Relaxed point defects in ScSiTeSe2 (P-1)

Each is one defect in a periodic cell, named by the atoms that it adds and removes. Nearby atoms may have rearranged, and its site needn't be the most stable one. Unless it was free, the lattice is the bulk crystal's, which may come from another functional.

One Sc vacancy (Sc9Se20Si10Te10, charge -3), relaxed in r2SCAN+rVV10:
49
Lattice="0.1657 -7.8131 -6.9162 10.065 -5.7309 0 -3.5545 -9.3809 6.9173" pbc="T T T"
Si 0.033 -7.745 -5.792
Se 9.071 -15.497 -5.298
Se 2.329 -11.612 -5.234
Se 5.711 -9.706 -5.241
Se 8.969 -11.693 -5.088
Te 5.825 -13.517 -5.03
Te 2.438 -7.821 -5.013
Te 7.762 -17.184 -1.959
Te 4.408 -11.464 -1.915
Te 1.065 -5.741 -1.917
Se 4.493 -15.287 -1.676
Se 1.168 -13.379 -1.684
Se 7.872 -13.426 -1.665
Se 7.88 -9.547 -1.697
Se 4.551 -7.65 -1.685
Se 1.187 -9.542 -1.647
Si 3.411 -17.275 -1.141
Si -0.001 -11.47 -1.131
Si 6.795 -11.484 -1.128
Si 3.448 -5.71 -1.133
Sc 3.477 -20.832 0.001
Sc 6.679 -15.36 0.001
Sc -0.195 -15.112 -0.003
Sc 3.323 -13.481 0.01
Sc 3.347 -9.48 0
Sc -0.024 -7.744 -0.001
Sc 6.735 -7.685 -0.014
Sc 0.002 -3.751 -0.022
Sc 3.383 -1.959 -0.008
Si 3.313 -17.155 1.122
Si -0.107 -11.528 1.136
Si 6.608 -11.469 1.126
Si 3.28 -5.723 1.123
Se 2.091 -15.262 1.631
Se 5.536 -13.409 1.666
Se -1.189 -9.547 1.663
Se 5.532 -9.513 1.663
Se 2.171 -7.651 1.679
Se -1.123 -13.384 1.819
Te 5.631 -17.221 1.932
Te 2.306 -11.435 1.887
Te -1.066 -5.749 1.896
Te 4.23 -15.098 5.012
Te 0.836 -9.323 5.041
Se 4.317 -11.314 5.141
Se -2.354 -7.492 5.126
Se 1.018 -13.181 5.252
Se -2.369 -11.329 5.281
Si 6.638 -15.053 5.78

One Sc vacancy (Sc9Se20Si10Te10, charge -2, atomic moments summing to 0.6 μB), relaxed in r2SCAN+rVV10:
49
Lattice="0.1657 -7.8131 -6.9162 10.065 -5.7309 0 -3.5545 -9.3809 6.9173" pbc="T T T"
Si 0.03 -7.728 -5.782
Se 9.057 -15.476 -5.278
Se 2.327 -11.613 -5.231
Se 5.724 -9.722 -5.243
Se 8.966 -11.644 -5.129
Te 5.825 -13.523 -5.041
Te 2.429 -7.826 -4.997
Te 7.714 -17.221 -1.894
Te 4.405 -11.46 -1.927
Te 1.052 -5.741 -1.914
Se 4.512 -15.285 -1.678
Se 1.159 -13.396 -1.683
Se 7.885 -13.417 -1.675
Se 1.141 -9.557 -1.66
Se 7.881 -9.546 -1.699
Se 4.546 -7.649 -1.696
Si 3.438 -17.276 -1.166
Si 0.008 -11.493 -1.102
Si 6.789 -11.481 -1.138
Si 3.438 -5.711 -1.14
Sc 3.458 -20.852 -0.034
Sc 6.683 -15.286 0.018
Sc -0.169 -15.127 0.033
Sc 3.326 -13.47 -0.003
Sc 3.339 -9.477 -0.014
Sc -0.022 -7.737 0.01
Sc 6.73 -7.688 -0.024
Sc -0.003 -3.747 -0.011
Sc 3.378 -1.966 0.003
Si 3.301 -17.174 1.115
Si 6.608 -11.458 1.118
Si 3.277 -5.723 1.116
Si -0.115 -11.534 1.169
Se 2.127 -15.269 1.642
Se 5.518 -13.385 1.675
Se -1.192 -9.548 1.677
Se 5.522 -9.509 1.652
Se 2.173 -7.655 1.676
Se -1.115 -13.401 1.844
Te 5.645 -17.222 1.923
Te 2.302 -11.442 1.885
Te -1.075 -5.744 1.903
Te 4.257 -15.11 4.969
Se 4.32 -11.319 5.099
Te 0.847 -9.321 5.064
Se -2.287 -7.516 5.12
Se 1.003 -13.176 5.244
Se -2.37 -11.324 5.283
Si 6.647 -15.053 5.788

One Si vacancy (Sc10Se20Si9Te10, charge +2), loosely relaxed in r2SCAN+rVV10:
49
Lattice="0.1657 -7.8131 -6.9162 10.065 -5.7309 0 -3.5545 -9.3809 6.9173" pbc="T T T"
Sc 6.847 -11.393 -6.682
Te 1.942 -7.827 -5.443
Se 5.438 -9.666 -5.126
Te 5.816 -13.594 -4.931
Te 1.229 -5.811 -2.074
Te 7.723 -17.102 -1.936
Te 4.361 -11.502 -1.93
Se 1.172 -9.509 -1.806
Se 1.167 -13.368 -1.715
Se 7.895 -13.35 -1.705
Se 7.8 -9.563 -1.711
Se 4.688 -7.713 -1.68
Se 4.509 -15.284 -1.629
Si 0.074 -11.427 -1.174
Si 3.408 -17.229 -1.104
Si 6.72 -11.469 -1.112
Si 3.595 -5.776 -1.146
Sc 0.122 -3.765 -0.384
Sc 6.764 -19.181 -0.216
Sc 6.728 -15.126 -0.073
Sc 3.306 -9.49 -0.054
Sc 0.072 -7.71 -0.146
Sc -0.013 -15.176 -0.025
Sc 3.308 -13.446 0.016
Sc 6.697 -7.913 0.196
Si 3.052 -17.206 1.148
Si -0.098 -11.394 1.083
Si 3.302 -5.745 1.099
Si 6.464 -11.486 1.157
Se 2.141 -3.829 1.532
Se -1.228 -13.309 1.608
Se -1.223 -9.434 1.615
Se 2.115 -7.644 1.627
Se 2.112 -15.229 1.75
Se 8.889 -8.592 1.724
Se 5.497 -13.481 1.76
Se 5.326 -9.621 1.791
Se 5.398 -20.06 1.878
Te 2.25 -11.439 1.908
Te -1.167 -5.455 2.001
Te 5.434 -17.472 2.101
Te 0.898 -9.34 4.955
Se -2.269 -11.257 5.056
Se -2.288 -7.459 5.126
Se 1.155 -13.223 5.246
Se 4.309 -11.345 5.213
Te 4.62 -15.117 5.822
Si -2.946 -9.376 6.185
Sc -0.184 -11.384 6.8

One Si vacancy (Sc10Se20Si9Te10, charge -2), relaxed in r2SCAN+rVV10:
49
Lattice="0.1657 -7.8131 -6.9162 10.065 -5.7309 0 -3.5545 -9.3809 6.9173" pbc="T T T"
Se 9.156 -11.768 -5.534
Se 2.34 -11.624 -5.209
Se 5.698 -9.732 -5.237
Te 2.259 -7.816 -5.249
Te 5.826 -13.557 -5.001
Te 7.762 -17.168 -1.967
Te 4.405 -11.47 -1.921
Te 1.061 -5.719 -1.944
Se 4.503 -15.272 -1.695
Se 1.176 -13.392 -1.711
Se 7.886 -13.404 -1.695
Se 7.88 -9.555 -1.735
Se 1.168 -9.527 -1.712
Se 4.542 -7.664 -1.716
Si 3.389 -17.214 -1.158
Si 0.067 -11.464 -1.161
Si 6.793 -11.463 -1.143
Si 3.444 -5.731 -1.149
Sc 3.357 -20.939 -0.018
Sc 6.686 -19.215 -0.037
Sc -0.077 -15.226 -0.017
Sc 6.682 -15.23 -0.014
Sc 3.322 -13.462 -0.012
Sc 3.359 -9.462 -0.035
Sc 0.001 -7.69 -0.029
Sc 6.766 -7.696 -0.016
Sc -0.004 -3.703 -0.005
Sc 3.321 -1.983 -0.027
Si 3.24 -17.195 1.106
Si -0.111 -11.461 1.098
Si 6.614 -11.461 1.115
Si 3.291 -5.708 1.114
Se 8.97 -7.515 1.418
Se 2.179 -7.653 1.65
Se 2.144 -15.26 1.674
Se -1.199 -13.367 1.694
Se 5.511 -13.397 1.666
Se -1.203 -9.52 1.65
Se 5.503 -9.534 1.665
Te 5.623 -17.205 1.901
Te 2.276 -11.458 1.876
Te -1.081 -5.756 1.924
Te 0.853 -9.363 4.958
Te 4.417 -15.104 5.203
Se 0.986 -13.191 5.195
Se 4.341 -11.297 5.167
Se -2.468 -11.159 5.487
Se -2.455 -7.602 5.458
Si 6.516 -15.096 6.887

One Si vacancy (Sc10Se20Si9Te10, charge +1, atomic moments summing to 0.6 μB), loosely relaxed in r2SCAN+rVV10:
49
Lattice="0.1657 -7.8131 -6.9162 10.065 -5.7309 0 -3.5545 -9.3809 6.9173" pbc="T T T"
Te 1.993 -7.753 -5.403
Se 2.298 -11.604 -5.227
Se 5.434 -9.637 -5.12
Te 5.812 -13.541 -4.918
Te 7.802 -17.132 -2.079
Te 4.4 -11.492 -1.938
Te 1.127 -5.723 -1.94
Se 1.215 -13.395 -1.77
Se 1.204 -9.503 -1.774
Se 4.502 -15.313 -1.688
Se 7.934 -13.372 -1.75
Se 4.623 -7.666 -1.655
Se 7.825 -9.552 -1.643
Si 3.392 -17.246 -1.152
Si 0.122 -11.451 -1.236
Si 6.761 -11.494 -1.114
Si 3.499 -5.748 -1.089
Sc 6.782 -19.179 -0.297
Sc 6.758 -15.166 -0.172
Sc 0.007 -15.187 -0.084
Sc 3.289 -2.012 -0.063
Sc 3.341 -13.451 -0.029
Sc 3.335 -9.498 -0.039
Sc 0.047 -7.712 -0.038
Sc -0.049 -3.78 0.006
Sc 3.251 -20.731 0.211
Sc 6.663 -7.877 0.209
Si -0.105 -11.458 1.017
Si 3.061 -17.208 1.108
Si 6.615 -11.571 1.152
Si 3.279 -5.704 1.167
Se -1.234 -13.366 1.552
Se -1.25 -9.557 1.589
Se 8.841 -7.798 1.6
Se 2.12 -15.227 1.7
Se 5.511 -13.548 1.663
Se 2.193 -7.675 1.672
Se 5.4 -20.064 1.802
Se 5.425 -9.702 1.768
Te 2.246 -11.479 1.869
Te -1.062 -5.809 1.94
Te 5.457 -17.481 2.041
Te 0.871 -9.395 4.941
Se -2.297 -7.503 5.107
Se 4.301 -11.356 5.162
Se -2.382 -11.333 5.222
Se 1.084 -13.207 5.276
Te 4.61 -15.061 5.861
Si -2.954 -9.38 6.257

One Si vacancy (Sc10Se20Si9Te10, charge -1, atomic moments summing to 0.6 μB), relaxed in r2SCAN+rVV10:
49
Lattice="0.1657 -7.8131 -6.9162 10.065 -5.7309 0 -3.5545 -9.3809 6.9173" pbc="T T T"
Se 9.144 -11.767 -5.508
Te 2.244 -7.816 -5.255
Se 2.325 -11.613 -5.222
Se 5.68 -9.73 -5.228
Te 5.819 -13.554 -4.994
Te 7.761 -17.177 -1.977
Te 1.062 -5.717 -1.961
Te 4.402 -11.468 -1.925
Se 4.508 -15.278 -1.695
Se 1.187 -13.391 -1.721
Se 7.893 -13.399 -1.696
Se 1.161 -9.519 -1.711
Se 7.881 -9.548 -1.744
Se 4.54 -7.665 -1.721
Se -2.268 -15.4 -1.473
Si 3.394 -17.222 -1.157
Si 0.064 -11.468 -1.162
Si 3.444 -5.728 -1.151
Si 6.788 -11.46 -1.143
Sc 3.35 -20.928 0.001
Sc 6.684 -19.222 -0.021
Sc -0.05 -15.211 -0.034
Sc 6.684 -15.221 -0.021
Sc 3.332 -13.462 -0.008
Sc 3.346 -9.463 -0.035
Sc 0 -7.698 -0.021
Sc 6.725 -7.721 -0.005
Sc -0.004 -3.7 -0.032
Sc 3.338 -1.998 -0.043
Si 3.241 -17.196 1.108
Si -0.109 -11.464 1.099
Si 6.616 -11.456 1.118
Si 3.287 -5.703 1.113
Se 8.946 -7.521 1.414
Se 2.14 -15.261 1.677
Se -1.205 -13.375 1.699
Se 5.519 -13.403 1.668
Se -1.209 -9.52 1.653
Se 5.49 -9.536 1.681
Se 2.174 -7.647 1.653
Te 5.626 -17.208 1.912
Te 2.276 -11.458 1.883
Te -1.078 -5.74 1.936
Te 0.861 -9.373 4.948
Te 4.438 -15.117 5.222
Se 1.008 -13.195 5.186
Se 4.353 -11.313 5.174
Se -2.455 -11.148 5.471
Si -3.541 -9.353 6.89

One Si vacancy (Sc10Se20Si9Te10, charge -3, atomic moments summing to 0.6 μB), relaxed in r2SCAN+rVV10:
49
Lattice="0.1657 -7.8131 -6.9162 10.065 -5.7309 0 -3.5545 -9.3809 6.9173" pbc="T T T"
Se 9.135 -11.732 -5.53
Se 2.339 -11.626 -5.208
Se 5.701 -9.736 -5.237
Te 2.301 -7.809 -5.243
Te 5.823 -13.562 -5.004
Te 7.758 -17.16 -1.96
Te 4.407 -11.475 -1.918
Te 1.058 -5.729 -1.949
Se 7.878 -9.559 -1.756
Se 4.502 -15.275 -1.691
Se 1.173 -13.391 -1.705
Se 7.883 -13.406 -1.691
Se 1.172 -9.529 -1.709
Se 4.525 -7.666 -1.725
Se -2.274 -15.394 -1.454
Si 0.066 -11.464 -1.162
Si 3.442 -5.726 -1.159
Si 3.39 -17.218 -1.15
Si 6.795 -11.461 -1.143
Sc 3.367 -20.946 -0.02
Sc 6.691 -19.223 -0.032
Sc -0.081 -15.226 -0.006
Sc 6.677 -15.237 -0.008
Sc 3.313 -13.46 -0.009
Sc 3.369 -9.464 -0.036
Sc 0.006 -7.686 -0.034
Sc 6.764 -7.696 -0.036
Sc -0.011 -3.698 -0.014
Sc 3.316 -1.975 -0.022
Si 3.24 -17.198 1.117
Si -0.113 -11.464 1.098
Si 6.616 -11.46 1.117
Si 3.291 -5.705 1.107
Se 8.953 -7.534 1.411
Se -1.199 -9.518 1.648
Se 2.181 -7.65 1.648
Se 2.157 -15.257 1.681
Se -1.199 -13.363 1.711
Se 5.509 -13.394 1.665
Se 5.508 -9.533 1.66
Te 5.626 -17.197 1.904
Te 2.275 -11.449 1.874
Te -1.076 -5.763 1.915
Te 0.857 -9.36 4.962
Te 4.38 -15.111 5.199
Se 0.982 -13.187 5.198
Se 4.341 -11.297 5.163
Se -2.448 -11.191 5.486
Si 6.516 -15.102 6.893

One Te vacancy (Sc10Se20Si10Te9, charge +2), relaxed in r2SCAN+rVV10:
49
Lattice="0.1657 -7.8131 -6.9162 10.065 -5.7309 0 -3.5545 -9.3809 6.9173" pbc="T T T"
Si 9.37 -13.558 -6.171
Se 2.343 -11.547 -5.273
Se 9.023 -15.526 -5.165
Se 9.03 -11.573 -5.169
Se 5.545 -9.678 -5.244
Te 5.794 -13.539 -4.945
Te 7.758 -17.181 -1.926
Te 4.412 -11.45 -1.898
Te 1.085 -5.754 -1.947
Se 1.279 -13.288 -1.792
Se 4.507 -15.26 -1.689
Se 7.896 -13.402 -1.658
Se 1.174 -9.482 -1.707
Se 4.574 -7.708 -1.676
Se 7.875 -9.541 -1.646
Si 3.412 -17.192 -1.134
Si 6.781 -11.483 -1.084
Si 0.085 -11.41 -1.146
Si 3.456 -5.795 -1.12
Sc 0.117 -14.974 -0.208
Sc 3.472 -2.201 -0.202
Sc 6.681 -19.119 -0.002
Sc 6.689 -15.214 0.005
Sc 3.409 -13.42 0.034
Sc 3.319 -9.479 0.023
Sc -0.009 -7.725 0.031
Sc -0.008 -3.814 -0.007
Sc 3.33 -20.876 0.119
Sc 6.652 -7.817 0.121
Si 3.186 -17.17 1.115
Si -0.089 -11.47 1.118
Si 3.267 -5.711 1.139
Si 6.606 -11.473 1.178
Se -1.194 -13.438 1.635
Se 2.05 -15.247 1.663
Se 5.53 -13.427 1.744
Se -1.219 -9.563 1.698
Se 2.167 -7.632 1.725
Se 5.452 -9.578 1.771
Te 2.27 -11.464 1.944
Te -1.064 -5.739 1.949
Te 5.562 -17.208 1.954
Te 0.835 -9.377 5.009
Te 4.369 -15.128 5.233
Se 1.098 -13.298 5.159
Se -2.31 -11.391 5.174
Se 4.337 -11.33 5.248
Se -2.314 -7.403 5.205
Si -3.146 -9.403 5.804

One Se vacancy (Sc10Se19Si10Te10, charge +2), relaxed in r2SCAN+rVV10:
49
Lattice="0.1657 -7.8131 -6.9162 10.065 -5.7309 0 -3.5545 -9.3809 6.9173" pbc="T T T"
Sc 3.525 -9.751 -6.805
Si 0.506 -8.487 -6.084
Se 5.782 -9.808 -5.252
Se 9.028 -15.537 -5.161
Se 2.332 -11.627 -5.192
Te 5.882 -13.503 -5.054
Te 2.541 -7.789 -4.915
Te 7.81 -17.041 -2.015
Te 4.41 -11.456 -1.922
Te 0.977 -5.707 -1.928
Se 4.533 -15.278 -1.701
Se 1.182 -13.398 -1.709
Se 7.892 -13.393 -1.669
Se 1.213 -9.516 -1.69
Se 7.89 -9.538 -1.659
Se 4.526 -7.654 -1.705
Si 3.429 -17.199 -1.134
Si 6.775 -11.471 -1.103
Si 0.114 -11.446 -1.142
Si 3.36 -5.753 -1.139
Sc 6.835 -18.922 -0.202
Sc 0.032 -15.191 -0.014
Sc 6.686 -15.147 0.03
Sc 3.352 -13.448 -0.013
Sc 3.352 -9.489 0.022
Sc 0.007 -7.746 0.024
Sc 6.667 -7.744 -0.018
Sc -0.076 -3.865 0.121
Si 3.282 -17.214 1.123
Si -0.088 -11.453 1.117
Si 3.286 -5.723 1.128
Si 6.612 -11.467 1.157
Se -1.216 -13.402 1.635
Se 2.154 -15.293 1.696
Se 5.489 -13.396 1.715
Se -1.205 -9.546 1.709
Se 5.522 -9.521 1.716
Se 2.201 -7.651 1.718
Te 5.675 -17.308 1.917
Te 2.284 -11.489 1.93
Te -1.085 -5.83 1.989
Te 4.105 -15.092 4.924
Te 0.867 -9.401 5.009
Se 0.791 -13.137 5.148
Se -2.354 -7.361 5.184
Se 4.392 -11.348 5.258
Se -2.512 -11.145 5.558
Si 6.368 -14.776 5.8
Sc 2.886 -13.101 6.692

One interstitial Sc atom (Sc11Se20Si10Te10, charge +2, atomic moments summing to 0.6 μB), relaxed in r2SCAN+rVV10:
51
Lattice="0.1657 -7.8131 -6.9162 10.065 -5.7309 0 -3.5545 -9.3809 6.9173" pbc="T T T"
Si 0.155 -7.843 -5.808
Se 9.105 -11.558 -5.281
Se 9.054 -15.459 -5.23
Se 2.376 -11.623 -5.226
Se 5.685 -9.752 -5.235
Te 5.878 -13.539 -4.997
Te 2.509 -7.846 -5.022
Te 7.754 -17.159 -1.998
Te 4.427 -11.455 -1.97
Se 7.984 -13.404 -1.769
Se 7.974 -9.56 -1.752
Te 1.149 -5.882 -1.795
Se 4.469 -15.262 -1.749
Se 1.14 -13.41 -1.696
Se 1.167 -9.57 -1.653
Se 4.591 -7.714 -1.742
Si 3.362 -17.191 -1.204
Si 6.813 -11.525 -1.205
Si 0.037 -11.495 -1.123
Si 3.599 -5.766 -1.118
Sc 6.673 -19.149 -0.2
Sc 6.691 -15.13 -0.153
Sc 3.299 -20.913 -0.041
Sc -0.037 -15.252 -0.047
Sc 3.316 -13.432 -0.044
Sc 3.371 -9.501 -0.011
Sc 6.725 -7.679 -0.022
Sc 3.387 -2.02 -0.027
Sc -0.007 -7.807 0.093
Sc 0.008 -3.785 0.129
Si 3.085 -17.171 1.05
Si -0.128 -11.408 1.148
Si 6.648 -11.438 1.065
Si 3.326 -5.741 1.137
Se 5.521 -13.366 1.597
Se 5.55 -9.518 1.635
Te 5.533 -17.053 1.732
Se 2.093 -15.223 1.679
Se -1.293 -13.373 1.685
Se -1.301 -9.531 1.711
Se 2.217 -7.668 1.686
Te 2.259 -11.477 1.916
Te -1.068 -5.774 1.935
Sc 6.593 -19.029 3.424
Te 4.172 -15.083 4.948
Te 0.81 -9.392 4.928
Se 1 -13.184 5.167
Se -2.419 -11.379 5.21
Se 4.307 -11.309 5.155
Se -2.369 -7.476 5.164
Si 6.528 -15.094 5.734

One interstitial Si atom (Sc10Se20Si11Te10, charge +4), loosely relaxed in r2SCAN+rVV10:
51
Lattice="0.1657 -7.8131 -6.9162 10.065 -5.7309 0 -3.5545 -9.3809 6.9173" pbc="T T T"
Si 0.02 -7.971 -5.793
Se 2.337 -11.549 -5.309
Se 5.64 -9.765 -5.302
Se 8.96 -15.517 -5.118
Te 5.866 -13.507 -5.03
Se 9.155 -11.656 -5.016
Te 2.412 -7.87 -4.83
Si 1.282 -5.668 -4.253
Te 7.743 -17.168 -1.936
Te 4.393 -11.461 -1.92
Se 4.562 -7.731 -1.755
Se 4.513 -15.251 -1.731
Se 1.186 -13.397 -1.707
Se 7.907 -13.411 -1.663
Se 7.898 -9.557 -1.698
Te 1.143 -5.692 -1.749
Se 1.128 -9.582 -1.576
Si 3.418 -17.181 -1.169
Si 0.017 -11.541 -1.104
Si 6.772 -11.482 -1.114
Si 3.629 -5.783 -1.102
Sc 6.616 -19.111 -0.166
Sc 0.061 -15.26 -0.162
Sc 6.633 -15.198 -0.003
Sc 3.367 -13.461 0.003
Sc 3.358 -9.498 0.035
Sc 6.674 -7.757 -0.019
Sc -0.097 -7.806 0.102
Sc -0.104 -3.658 0.061
Si 3.212 -17.211 1.088
Si 6.606 -11.46 1.146
Si 3.296 -5.681 1.147
Si 0.056 -11.203 1.171
Se -1.201 -13.391 1.499
Se 2.083 -15.295 1.666
Se 5.51 -13.407 1.723
Se 5.51 -9.523 1.719
Se 2.182 -7.602 1.672
Se -1.274 -9.508 1.817
Te 5.597 -17.257 1.9
Te -1.057 -5.728 1.919
Te 2.35 -11.476 1.995
Te 0.876 -9.402 4.906
Te 4.213 -15.114 5.007
Se 1.005 -13.211 5.063
Se -2.393 -11.31 5.244
Se 4.329 -11.332 5.166
Se -2.381 -7.469 5.219
Si 6.581 -15.102 5.773
Sc -0.14 -11.448 6.736
Sc 3.058 -13.103 6.786

One interstitial Si atom (Sc10Se20Si11Te10, charge -2), relaxed in r2SCAN+rVV10:
51
Lattice="0.1657 -7.8131 -6.9162 10.065 -5.7309 0 -3.5545 -9.3809 6.9173" pbc="T T T"
Si 0.272 -7.591 -5.582
Se 2.351 -11.646 -5.233
Se 9.032 -11.442 -5.246
Se 5.704 -9.689 -5.249
Te 5.879 -13.562 -5.105
Te 2.762 -7.546 -5.077
Si 0.376 -9.539 -4.398
Te 7.769 -17.141 -1.958
Te 4.41 -11.413 -1.952
Se 7.902 -9.556 -1.853
Te 1.015 -5.678 -1.904
Se 1.211 -13.295 -1.786
Se 4.399 -7.663 -1.834
Se 4.525 -15.241 -1.75
Se 7.908 -13.391 -1.696
Se 1.187 -9.491 -1.52
Si 3.408 -17.164 -1.174
Si 6.808 -11.434 -1.2
Si 3.406 -5.714 -1.162
Si 0.061 -11.44 -1.115
Sc 6.559 -7.796 -0.25
Sc 0.023 -15.108 -0.127
Sc 3.375 -13.391 -0.062
Sc 3.299 -20.892 -0.027
Sc 6.691 -19.124 -0.024
Sc 6.695 -15.181 -0.032
Sc 3.335 -9.445 0.04
Sc -0.009 -7.648 0.038
Sc -0.042 -3.671 0.041
Sc 3.256 -1.938 0.039
Si 3.254 -17.143 1.087
Si -0.106 -11.435 1.138
Si 6.627 -11.439 1.07
Si 3.322 -5.745 1.102
Se 8.331 -8.025 1.443
Se 2.218 -15.163 1.607
Se 5.524 -13.369 1.634
Se 5.416 -9.578 1.642
Se -1.205 -13.363 1.655
Se -1.211 -9.51 1.686
Se 2.178 -7.644 1.701
Te 5.633 -17.125 1.878
Te 2.271 -11.479 1.919
Te -1.079 -5.775 1.948
Te 4.252 -15.039 5.018
Te 0.865 -9.359 4.956
Se 0.94 -13.137 5.229
Se 4.362 -11.269 5.189
Se -2.404 -11.233 5.237
Se -2.415 -7.409 5.207
Si 6.595 -15.064 5.952

One interstitial Si atom (Sc10Se20Si11Te10, charge +3, atomic moments summing to 0.6 μB), relaxed in r2SCAN+rVV10:
51
Lattice="0.1657 -7.8131 -6.9162 10.065 -5.7309 0 -3.5545 -9.3809 6.9173" pbc="T T T"
Si 0.144 -7.832 -5.769
Se 9.029 -15.431 -5.175
Se 2.367 -11.618 -5.181
Se 9.109 -11.539 -5.239
Se 5.672 -9.775 -5.189
Te 5.85 -13.546 -5.006
Te 2.49 -7.844 -4.963
Si 10.138 -9.676 -3.495
Te 7.745 -17.157 -1.98
Te 4.426 -11.454 -1.948
Te 1.126 -5.785 -1.801
Se 4.48 -15.265 -1.708
Se 1.129 -13.408 -1.655
Se 7.975 -13.409 -1.748
Se 8.008 -9.58 -1.721
Se 4.57 -7.691 -1.721
Se 1.157 -9.561 -1.636
Si 3.385 -17.195 -1.159
Si 6.813 -11.523 -1.184
Si 0.026 -11.486 -1.093
Si 3.588 -5.734 -1.108
Sc 6.679 -19.166 -0.21
Sc 6.7 -15.125 -0.116
Sc 3.291 -20.911 -0.02
Sc -0.036 -15.248 0.002
Sc 3.321 -13.43 -0.014
Sc 3.352 -9.502 0.008
Sc 6.71 -7.688 -0.012
Sc 3.372 -2.016 0.013
Sc -0.031 -7.808 0.108
Sc -0.005 -3.759 0.196
Si 3.085 -17.201 1.1
Si 6.645 -11.447 1.087
Si -0.144 -11.406 1.179
Si 3.286 -5.736 1.152
Se 5.515 -13.373 1.63
Se 5.542 -9.524 1.649
Se 2.104 -15.242 1.714
Se -1.335 -13.358 1.709
Se -1.306 -9.523 1.743
Se 2.191 -7.667 1.7
Te 5.545 -17.148 1.8
Te 2.244 -11.479 1.943
Te -1.073 -5.771 1.97
Te 4.189 -15.085 4.969
Te 0.822 -9.387 4.996
Se 0.999 -13.157 5.185
Se -2.432 -11.385 5.242
Se 4.305 -11.314 5.176
Se -2.357 -7.5 5.173
Si 6.538 -15.103 5.775

One interstitial Si atom (Sc10Se20Si11Te10, charge -1, atomic moments summing to 0.5 μB), loosely relaxed in r2SCAN+rVV10:
51
Lattice="0.1657 -7.8131 -6.9162 10.065 -5.7309 0 -3.5545 -9.3809 6.9173" pbc="T T T"
Si 0.239 -7.524 -5.485
Se 5.713 -9.682 -5.252
Se 2.35 -11.641 -5.246
Se 9.003 -11.392 -5.188
Te 5.857 -13.562 -5.066
Te 2.775 -7.551 -5.079
Si 0.468 -9.499 -4.337
Te 7.739 -17.158 -1.964
Te 4.413 -11.42 -1.987
Te 1.031 -5.691 -1.938
Se 4.518 -15.238 -1.77
Se 1.206 -13.311 -1.807
Se 7.896 -9.536 -1.837
Se 4.443 -7.658 -1.816
Se 7.894 -13.378 -1.722
Se 1.14 -9.489 -1.583
Si 3.416 -17.168 -1.185
Si 6.798 -11.427 -1.207
Si 3.417 -5.718 -1.168
Si 0.037 -11.467 -1.148
Sc 6.588 -7.774 -0.197
Sc 0.029 -15.107 -0.131
Sc 3.37 -13.39 -0.088
Sc 3.305 -20.903 -0.012
Sc 6.687 -19.125 -0.012
Sc 6.681 -15.173 -0.05
Sc 3.335 -9.457 -0.005
Sc -0.03 -7.647 0.015
Sc -0.058 -3.731 0.022
Sc 3.31 -1.938 0.019
Si 3.261 -17.135 1.076
Si -0.11 -11.434 1.108
Si 6.605 -11.449 1.059
Si 3.315 -5.746 1.091
Se 8.403 -8.026 1.487
Se 2.227 -15.156 1.598
Se -1.195 -13.365 1.649
Se 5.502 -13.373 1.625
Se 5.418 -9.569 1.621
Se -1.22 -9.514 1.653
Se 2.173 -7.651 1.661
Te 5.632 -17.113 1.879
Te 2.265 -11.467 1.88
Te -1.105 -5.797 1.939
Te 0.875 -9.362 4.943
Te 4.266 -15.049 5.048
Se 0.952 -13.141 5.228
Se 4.357 -11.286 5.196
Se -2.414 -11.236 5.321
Se -2.42 -7.44 5.259
Si 6.578 -15.071 6.04

One interstitial Te atom (Sc10Se20Si10Te11, charge +2), relaxed in r2SCAN+rVV10:
51
Lattice="0.1657 -7.8131 -6.9162 10.065 -5.7309 0 -3.5545 -9.3809 6.9173" pbc="T T T"
Si 0.296 -7.947 -5.83
Se 9.152 -11.671 -5.661
Se 5.71 -9.746 -5.258
Se 2.375 -11.558 -5.12
Se 9.101 -15.376 -5.042
Te 2.593 -7.753 -4.983
Te 5.838 -13.401 -4.892
Te 9.576 -10.065 -3.652
Te 7.81 -17.088 -2.041
Te 4.447 -11.389 -1.886
Se 4.502 -15.261 -1.753
Se 1.234 -13.353 -1.792
Se 7.973 -13.296 -1.651
Se 1.216 -9.453 -1.654
Se 4.597 -7.661 -1.596
Te 1.052 -5.844 -1.599
Si 3.373 -17.202 -1.268
Se 7.833 -9.433 -1.251
Si 0.13 -11.421 -1.22
Si 6.768 -11.464 -0.983
Si 3.531 -5.74 -1.028
Sc 6.783 -19.139 -0.317
Sc 0.021 -15.205 -0.184
Sc 6.716 -15.123 -0.145
Sc 3.352 -13.424 -0.05
Sc 3.342 -1.981 -0.006
Sc 3.357 -9.471 0.077
Sc -0.015 -7.824 0.221
Sc 6.659 -7.623 0.25
Sc -0.026 -3.742 0.289
Si 3.084 -17.172 0.98
Si -0.08 -11.469 1.028
Si 3.288 -5.682 1.237
Si 6.59 -11.48 1.269
Se -1.173 -13.428 1.429
Se 2.094 -15.227 1.61
Te 5.497 -17.118 1.728
Se 5.488 -13.457 1.691
Se -1.308 -9.646 1.7
Se 5.471 -9.545 1.821
Se 2.22 -7.635 1.794
Te 2.262 -11.496 1.904
Te -1.089 -5.799 2.06
Te 0.823 -9.43 4.872
Te 4.184 -15.163 5.048
Se 4.326 -11.315 5.115
Se -2.363 -7.554 5.075
Se 0.919 -13.187 5.161
Se -2.407 -11.431 5.265
Si 6.595 -15.179 5.735
Sc 3.059 -13.085 6.787
